Relaxed structures from a DFT study of cyclo[C(CF3)CHC(CF3)OSiO] adsorbed on Rh(211)

They can include metastable forms and reference structures, such as a clean host or a free molecule. Learned potentials proposed many of the starting structures, and made any amorphous part.

A slab (C5F6HO2Rh120Si), relaxed in rev-vdW-DF2 with the first 60 atoms held:
135
Lattice="13.4753 0 0 -2.6951 13.2031 0 0 0 25" pbc="T T F"
Rh 6.738 0 6
Rh -0.27 1.32 6
Rh 6.199 2.641 6
Rh -0.808 3.961 6
Rh 5.66 5.281 6
Rh -1.347 6.601 6
Rh 5.121 7.922 6
Rh -1.887 9.242 6
Rh 4.582 10.562 6
Rh -2.426 11.883 6
Rh 2.156 0.44 6.778
Rh 8.624 1.76 6.778
Rh 1.617 3.081 6.778
Rh 8.085 4.401 6.778
Rh 1.078 5.721 6.778
Rh 7.546 7.042 6.778
Rh 0.539 8.362 6.778
Rh 7.007 9.682 6.778
Rh 0 11.002 6.778
Rh 6.468 12.323 6.778
Rh 11.05 0.88 7.556
Rh 4.043 2.2 7.556
Rh 10.511 3.521 7.556
Rh 3.504 4.841 7.556
Rh 9.972 6.161 7.556
Rh 2.965 7.482 7.556
Rh 9.433 8.802 7.556
Rh 2.426 10.122 7.556
Rh 8.894 11.443 7.556
Rh 1.887 12.763 7.556
Rh 0 0 8.334
Rh 6.468 1.32 8.334
Rh -0.539 2.641 8.334
Rh 5.929 3.961 8.334
Rh -1.078 5.281 8.334
Rh 5.39 6.601 8.334
Rh -1.617 7.922 8.334
Rh 4.851 9.242 8.334
Rh -2.156 10.562 8.334
Rh 4.312 11.883 8.334
Rh 8.894 0.44 9.112
Rh 1.887 1.76 9.112
Rh 8.355 3.081 9.112
Rh 1.347 4.401 9.112
Rh 7.816 5.721 9.112
Rh 0.808 7.042 9.112
Rh 7.277 8.362 9.112
Rh 0.27 9.682 9.112
Rh 6.738 11.002 9.112
Rh -0.269 12.323 9.112
Rh 4.312 0.88 9.89
Rh 10.78 2.2 9.89
Rh 3.773 3.521 9.89
Rh 10.241 4.841 9.89
Rh 3.234 6.161 9.89
Rh 9.702 7.482 9.89
Rh 2.695 8.802 9.89
Rh 9.163 10.122 9.89
Rh 2.156 11.443 9.89
Rh 8.624 12.763 9.89
Rh 6.176 2.633 10.649
Rh -1.348 6.602 10.638
Rh 5.099 7.919 10.648
Rh 13.186 1.316 10.652
Rh 12.647 3.959 10.653
Rh 5.64 5.28 10.656
Rh 11.57 9.237 10.652
Rh 4.558 10.559 10.653
Rh 11.031 11.879 10.651
Rh 4.018 13.2 10.652
Rh 2.127 0.44 11.396
Rh 8.587 1.761 11.398
Rh 1.586 3.074 11.399
Rh 8.048 4.398 11.405
Rh 1.051 5.712 11.4
Rh 7.519 7.027 11.404
Rh 0.513 8.355 11.394
Rh 6.974 9.669 11.397
Rh -0.028 10.997 11.391
Rh 6.433 12.315 11.391
Rh 11.044 0.878 12.173
Rh 4.031 2.229 12.223
Rh 10.501 3.524 12.175
Rh 3.5 4.835 12.188
Rh 9.982 6.165 12.168
Rh 2.968 7.466 12.205
Rh 9.431 8.798 12.174
Rh 2.424 10.112 12.188
Rh 8.892 11.444 12.175
Rh 1.879 12.78 12.188
Rh 6.475 1.326 13.022
Rh 12.929 2.638 13.038
Rh 12.385 5.288 13.034
Rh 5.377 6.625 13.024
Rh 11.853 7.926 13.033
Rh 4.856 9.249 13.027
Rh -2.155 10.565 13.034
Rh 4.308 11.888 13.035
Rh 10.775 13.201 13.036
Rh 5.902 3.961 13.071
Rh 8.881 0.434 13.691
Rh 1.851 1.745 13.699
Rh 8.359 3.063 13.71
Rh 1.292 4.386 13.699
Rh 0.763 7.046 13.695
Rh 7.277 8.375 13.7
Rh 0.251 9.682 13.688
Rh 6.724 11.005 13.691
Rh -0.288 12.318 13.687
Rh 7.862 5.728 13.789
Rh 4.272 0.839 14.422
Rh 10.734 2.179 14.412
Rh 10.226 4.82 14.421
Rh 9.673 7.496 14.421
Rh 2.636 8.813 14.421
Rh 9.112 10.123 14.411
Rh 2.089 11.428 14.41
Rh 8.567 12.751 14.412
Rh 3.699 3.471 14.529
Rh 3.103 6.153 14.459
Si 6.199 5.086 15.173
O 5.381 6.306 16.068
O 5.918 3.84 16.324
C 4.042 6.076 16.313
C 4.561 3.589 16.44
C 3.604 4.684 16.451
H 2.643 4.513 16.939
F 4.931 1.287 16.973
F 3.708 8.354 16.969
C 3.511 7.06 17.349
C 4.32 2.435 17.401
F 3.004 2.165 17.543
F 2.185 6.889 17.556
F 4.137 6.902 18.537
F 4.822 2.705 18.624

A slab (C5F6HO2Rh120Si), relaxed in rev-vdW-DF2 with the first 60 atoms held:
135
Lattice="13.4753 0 0 -2.6951 13.2031 0 0 0 25" pbc="T T F"
Rh 6.738 0 6
Rh -0.27 1.32 6
Rh 6.199 2.641 6
Rh -0.808 3.961 6
Rh 5.66 5.281 6
Rh -1.347 6.601 6
Rh 5.121 7.922 6
Rh -1.887 9.242 6
Rh 4.582 10.562 6
Rh -2.426 11.883 6
Rh 2.156 0.44 6.778
Rh 8.624 1.76 6.778
Rh 1.617 3.081 6.778
Rh 8.085 4.401 6.778
Rh 1.078 5.721 6.778
Rh 7.546 7.042 6.778
Rh 0.539 8.362 6.778
Rh 7.007 9.682 6.778
Rh 0 11.002 6.778
Rh 6.468 12.323 6.778
Rh 11.05 0.88 7.556
Rh 4.043 2.2 7.556
Rh 10.511 3.521 7.556
Rh 3.504 4.841 7.556
Rh 9.972 6.161 7.556
Rh 2.965 7.482 7.556
Rh 9.433 8.802 7.556
Rh 2.426 10.122 7.556
Rh 8.894 11.443 7.556
Rh 1.887 12.763 7.556
Rh 0 0 8.334
Rh 6.468 1.32 8.334
Rh -0.539 2.641 8.334
Rh 5.929 3.961 8.334
Rh -1.078 5.281 8.334
Rh 5.39 6.601 8.334
Rh -1.617 7.922 8.334
Rh 4.851 9.242 8.334
Rh -2.156 10.562 8.334
Rh 4.312 11.883 8.334
Rh 8.894 0.44 9.112
Rh 1.887 1.76 9.112
Rh 8.355 3.081 9.112
Rh 1.347 4.401 9.112
Rh 7.816 5.721 9.112
Rh 0.808 7.042 9.112
Rh 7.277 8.362 9.112
Rh 0.27 9.682 9.112
Rh 6.738 11.002 9.112
Rh -0.269 12.323 9.112
Rh 4.312 0.88 9.89
Rh 10.78 2.2 9.89
Rh 3.773 3.521 9.89
Rh 10.241 4.841 9.89
Rh 3.234 6.161 9.89
Rh 9.702 7.482 9.89
Rh 2.695 8.802 9.89
Rh 9.163 10.122 9.89
Rh 2.156 11.443 9.89
Rh 8.624 12.763 9.89
Rh 5.097 7.914 10.649
Rh -2.426 11.883 10.638
Rh 4.021 13.2 10.648
Rh 13.187 1.315 10.652
Rh 6.175 2.637 10.653
Rh 12.648 3.958 10.651
Rh 5.636 5.278 10.652
Rh 12.107 6.597 10.652
Rh 11.569 9.24 10.653
Rh 4.562 10.561 10.656
Rh 2.131 0.433 11.394
Rh 8.591 1.747 11.397
Rh 1.589 3.075 11.391
Rh 8.05 4.394 11.391
Rh 1.048 5.721 11.395
Rh 7.509 7.043 11.398
Rh 0.508 8.355 11.399
Rh 6.971 9.679 11.405
Rh -0.027 10.993 11.4
Rh 6.441 12.308 11.404
Rh 11.049 0.876 12.175
Rh 4.041 2.191 12.187
Rh 10.509 3.522 12.175
Rh 3.495 4.858 12.188
Rh 9.966 6.159 12.173
Rh 2.953 7.51 12.223
Rh 9.423 8.805 12.175
Rh 2.422 10.116 12.188
Rh 8.904 11.446 12.168
Rh 1.89 12.747 12.206
Rh 13.47 0.004 13.033
Rh 6.473 1.327 13.027
Rh -0.539 2.644 13.034
Rh 5.925 3.966 13.035
Rh 12.392 5.279 13.036
Rh 5.397 6.607 13.022
Rh 11.851 7.92 13.037
Rh 11.307 10.569 13.034
Rh 4.299 11.906 13.025
Rh 4.824 9.242 13.071
Rh 8.894 0.453 13.7
Rh 1.868 1.76 13.688
Rh 8.341 3.083 13.691
Rh 1.329 4.396 13.687
Rh 7.803 5.715 13.691
Rh 0.772 7.025 13.699
Rh 7.281 8.344 13.711
Rh 0.215 9.667 13.698
Rh -0.314 12.327 13.695
Rh 6.784 11.009 13.788
Rh 4.252 0.891 14.42
Rh 10.729 2.201 14.411
Rh 3.706 3.506 14.41
Rh 10.184 4.829 14.412
Rh 3.194 6.121 14.422
Rh 9.656 7.46 14.411
Rh 9.148 10.101 14.421
Rh 8.595 12.777 14.421
Rh 2.62 8.752 14.527
Rh 2.027 11.434 14.461
Si 5.119 10.368 15.171
O 4.306 11.589 16.07
O 4.835 9.123 16.325
C 2.967 11.362 16.315
C 3.478 8.874 16.438
C 2.523 9.972 16.448
H 1.562 9.803 16.936
F 5.339 0.437 16.975
F 3.844 6.573 16.975
C 2.437 12.346 17.35
C 3.233 7.722 17.401
F 1.917 7.453 17.537
F 1.109 12.183 17.551
F 3.057 12.18 18.541
F 3.731 7.992 18.625
